Relaxed structures from a DFT study of Si2Cl6 adsorbed on Si-terminated ZrSi2(021) (axes c < a < b)

They can include metastable forms and reference structures, such as a clean host or a free molecule. Learned potentials proposed many of the starting structures, and made any amorphous part.

A slab (Cl6Si38Zr18), relaxed in rev-vdW-DF2 with the first 30 atoms held:
62
Lattice="9.9472 0 0 -3.7619 9.2084 0 0 0 27.5" pbc="T T F"
Si 2.498 0.55 6
Si 4.559 3.619 6
Si 6.621 6.689 6
Si 7.399 1.712 6.352
Si -0.487 4.781 6.352
Si 1.575 7.851 6.352
Zr 9.669 0.187 7.045
Zr 1.783 3.256 7.045
Zr 3.845 6.326 7.045
Zr 4.782 1.242 7.301
Zr 6.844 4.311 7.301
Zr -1.041 7.381 7.301
Si -0.833 2.787 7.993
Si 1.229 5.856 7.993
Si 3.291 8.926 7.993
Si 2.007 0.879 8.345
Si 4.068 3.949 8.345
Si 6.13 7.018 8.345
Si 5.917 2.707 9.291
Si -1.969 5.777 9.291
Si 0.093 8.846 9.291
Si 8.756 0.8 9.642
Si 0.871 3.869 9.642
Si 2.932 6.939 9.642
Zr 3.141 2.345 10.335
Zr 5.202 5.414 10.335
Zr -2.683 8.484 10.335
Zr 6.14 0.33 10.591
Zr 8.202 3.4 10.591
Zr 0.316 6.469 10.591
Si 0.514 1.88 11.277
Si 2.577 4.952 11.277
Si 4.638 8.021 11.279
Si 5.393 3.061 11.667
Si -2.495 6.13 11.67
Si -0.433 9.197 11.667
Si 7.221 1.831 12.595
Si -0.664 4.901 12.593
Si 1.397 7.97 12.595
Si 2.254 2.94 12.984
Si 4.323 6.005 13.009
Si -3.563 9.074 13.009
Zr 4.557 1.394 13.644
Zr 6.624 4.462 13.652
Zr -1.264 7.528 13.652
Zr -0.394 2.492 13.869
Zr 1.668 5.561 13.869
Zr 3.731 8.63 13.865
Si 1.828 1.029 14.519
Si 3.862 4.058 14.519
Si 5.94 7.146 14.524
Si 7.026 1.957 14.934
Si -0.855 5.028 14.931
Si 1.206 8.103 14.933
Cl 6.317 4.599 17.64
Cl -1.513 7.753 17.635
Cl 9.414 0.415 17.808
Cl 3.537 6.474 17.798
Si 5.358 6.107 18.66
Si -3.267 8.071 18.661
Cl 5.065 5.486 20.589
Cl -2.796 8.568 20.592

A slab (Cl6Si38Zr18), relaxed in rev-vdW-DF2 with the first 30 atoms held:
62
Lattice="9.9472 0 0 -3.7619 9.2084 0 0 0 27.5" pbc="T T F"
Si 2.498 0.55 6
Si 4.559 3.619 6
Si 6.621 6.689 6
Si 7.399 1.712 6.352
Si -0.487 4.781 6.352
Si 1.575 7.851 6.352
Zr 9.669 0.187 7.045
Zr 1.783 3.256 7.045
Zr 3.845 6.326 7.045
Zr 4.782 1.242 7.301
Zr 6.844 4.311 7.301
Zr -1.041 7.381 7.301
Si -0.833 2.787 7.993
Si 1.229 5.856 7.993
Si 3.291 8.926 7.993
Si 2.007 0.879 8.345
Si 4.068 3.949 8.345
Si 6.13 7.018 8.345
Si 5.917 2.707 9.291
Si -1.969 5.777 9.291
Si 0.093 8.846 9.291
Si 8.756 0.8 9.642
Si 0.871 3.869 9.642
Si 2.932 6.939 9.642
Zr 3.141 2.345 10.335
Zr 5.202 5.414 10.335
Zr -2.683 8.484 10.335
Zr 6.14 0.33 10.591
Zr 8.202 3.4 10.591
Zr 0.316 6.469 10.591
Si 0.515 1.881 11.278
Si 2.575 4.952 11.284
Si 4.638 8.02 11.278
Si 5.393 3.059 11.666
Si -2.49 6.127 11.665
Si -0.43 9.198 11.666
Si 7.224 1.831 12.592
Si -0.661 4.9 12.597
Si 1.401 7.966 12.591
Si 2.256 2.935 13.001
Si 4.322 6.007 13.008
Si -3.567 9.071 12.998
Zr 4.561 1.395 13.645
Zr 6.622 4.459 13.643
Zr -1.262 7.53 13.646
Zr -0.392 2.491 13.87
Zr 1.669 5.56 13.884
Zr 3.729 8.632 13.87
Si 1.808 0.995 14.521
Si 3.882 4.065 14.508
Si 5.939 7.152 14.536
Si 7.032 1.963 14.93
Si -0.864 5.029 14.935
Si 1.2 8.111 14.924
Cl 4.353 1.495 17.599
Cl 2.143 5.888 17.587
Cl 5.733 4.537 17.934
Cl 0.835 2.834 18.023
Si 4.364 3.224 18.711
Si 2.2 4.184 18.736
Cl 4.912 2.749 20.627
Cl 1.712 4.694 20.659

A slab (Cl6Si38Zr18), relaxed in rev-vdW-DF2 with the first 30 atoms held:
62
Lattice="9.9472 0 0 -3.7619 9.2084 0 0 0 27.5" pbc="T T F"
Si 2.498 0.55 6
Si 4.559 3.619 6
Si 6.621 6.689 6
Si 7.399 1.712 6.352
Si -0.487 4.781 6.352
Si 1.575 7.851 6.352
Zr 9.669 0.187 7.045
Zr 1.783 3.256 7.045
Zr 3.845 6.326 7.045
Zr 4.782 1.242 7.301
Zr 6.844 4.311 7.301
Zr -1.041 7.381 7.301
Si -0.833 2.787 7.993
Si 1.229 5.856 7.993
Si 3.291 8.926 7.993
Si 2.007 0.879 8.345
Si 4.068 3.949 8.345
Si 6.13 7.018 8.345
Si 5.917 2.707 9.291
Si -1.969 5.777 9.291
Si 0.093 8.846 9.291
Si 8.756 0.8 9.642
Si 0.871 3.869 9.642
Si 2.932 6.939 9.642
Zr 3.141 2.345 10.335
Zr 5.202 5.414 10.335
Zr -2.683 8.484 10.335
Zr 6.14 0.33 10.591
Zr 8.202 3.4 10.591
Zr 0.316 6.469 10.591
Si 0.515 1.881 11.278
Si 2.576 4.952 11.282
Si 4.638 8.02 11.278
Si 5.394 3.06 11.667
Si -2.491 6.127 11.667
Si -0.43 9.198 11.666
Si 7.225 1.83 12.59
Si -0.661 4.901 12.597
Si 1.4 7.968 12.591
Si 2.257 2.935 13
Si 4.324 6.004 13.011
Si -3.565 9.072 12.998
Zr 4.562 1.395 13.645
Zr 6.623 4.458 13.646
Zr -1.262 7.53 13.646
Zr -0.391 2.492 13.87
Zr 1.67 5.561 13.878
Zr 3.729 8.631 13.869
Si 1.81 0.998 14.524
Si 3.878 4.062 14.515
Si 5.941 7.155 14.535
Si 7.035 1.961 14.927
Si -0.859 5.03 14.937
Si 1.201 8.108 14.925
Cl 4.529 1.528 17.661
Cl 2.444 6.038 17.675
Cl 5.978 4.553 17.828
Cl 1.076 3 18.008
Si 4.611 3.298 18.704
Si 2.466 4.298 18.767
Cl 5.226 2.888 20.614
Cl 1.991 4.747 20.708

A slab (Cl6Si38Zr18), relaxed in rev-vdW-DF2 with the first 30 atoms held:
62
Lattice="9.9472 0 0 -3.7619 9.2084 0 0 0 27.5" pbc="T T F"
Si 2.498 0.55 6
Si 4.559 3.619 6
Si 6.621 6.689 6
Si 7.399 1.712 6.352
Si -0.487 4.781 6.352
Si 1.575 7.851 6.352
Zr 9.669 0.187 7.045
Zr 1.783 3.256 7.045
Zr 3.845 6.326 7.045
Zr 4.782 1.242 7.301
Zr 6.844 4.311 7.301
Zr -1.041 7.381 7.301
Si -0.833 2.787 7.993
Si 1.229 5.856 7.993
Si 3.291 8.926 7.993
Si 2.007 0.879 8.345
Si 4.068 3.949 8.345
Si 6.13 7.018 8.345
Si 5.917 2.707 9.291
Si -1.969 5.777 9.291
Si 0.093 8.846 9.291
Si 8.756 0.8 9.642
Si 0.871 3.869 9.642
Si 2.932 6.939 9.642
Zr 3.141 2.345 10.335
Zr 5.202 5.414 10.335
Zr -2.683 8.484 10.335
Zr 6.14 0.33 10.591
Zr 8.202 3.4 10.591
Zr 0.316 6.469 10.591
Si 0.513 1.882 11.283
Si 2.577 4.951 11.278
Si 4.638 8.021 11.278
Si 5.393 3.058 11.667
Si -2.491 6.127 11.665
Si -0.43 9.198 11.666
Si 7.226 1.83 12.591
Si -0.662 4.898 12.597
Si 1.399 7.967 12.592
Si 2.26 2.941 13.001
Si 4.324 6.011 12.998
Si -3.564 9.075 13.008
Zr 4.558 1.389 13.645
Zr 6.623 4.459 13.646
Zr -1.261 7.531 13.643
Zr -0.392 2.491 13.883
Zr 1.669 5.56 13.87
Zr 3.729 8.631 13.87
Si 1.828 1.008 14.508
Si 3.886 4.089 14.52
Si 5.935 7.145 14.536
Si 7.018 1.96 14.924
Si -0.859 5.037 14.935
Si 1.204 8.095 14.93
Cl 4.41 1.564 17.595
Cl -0.491 1.948 17.613
Cl 1.84 4.319 18.029
Cl -1.645 8.348 17.952
Si 2.821 0.906 18.721
Si 1.114 2.545 18.752
Cl 3.481 0.582 20.632
Cl 0.47 2.807 20.678
